Relaxed crystal structures

Pr2Sm3Sn4 (P21/c), relaxed in r2SCAN:
{"group": "P2_1/c", "cell": {"a": 8.538, "b": 8.457, "c": 8.212, "beta": 111.41}, "sites": [["Pr", "4e", 0.3035, 0.181, 0.4378], ["Sm", "2a", 0, 0, 0], ["Sm", "4e", 0.2574, 0.665, 0.2669], ["Sn", "4e", 0.0089, 0.1334, 0.6325], ["Sn", "4e", 0.4151, 0.5373, 0.6691]]}
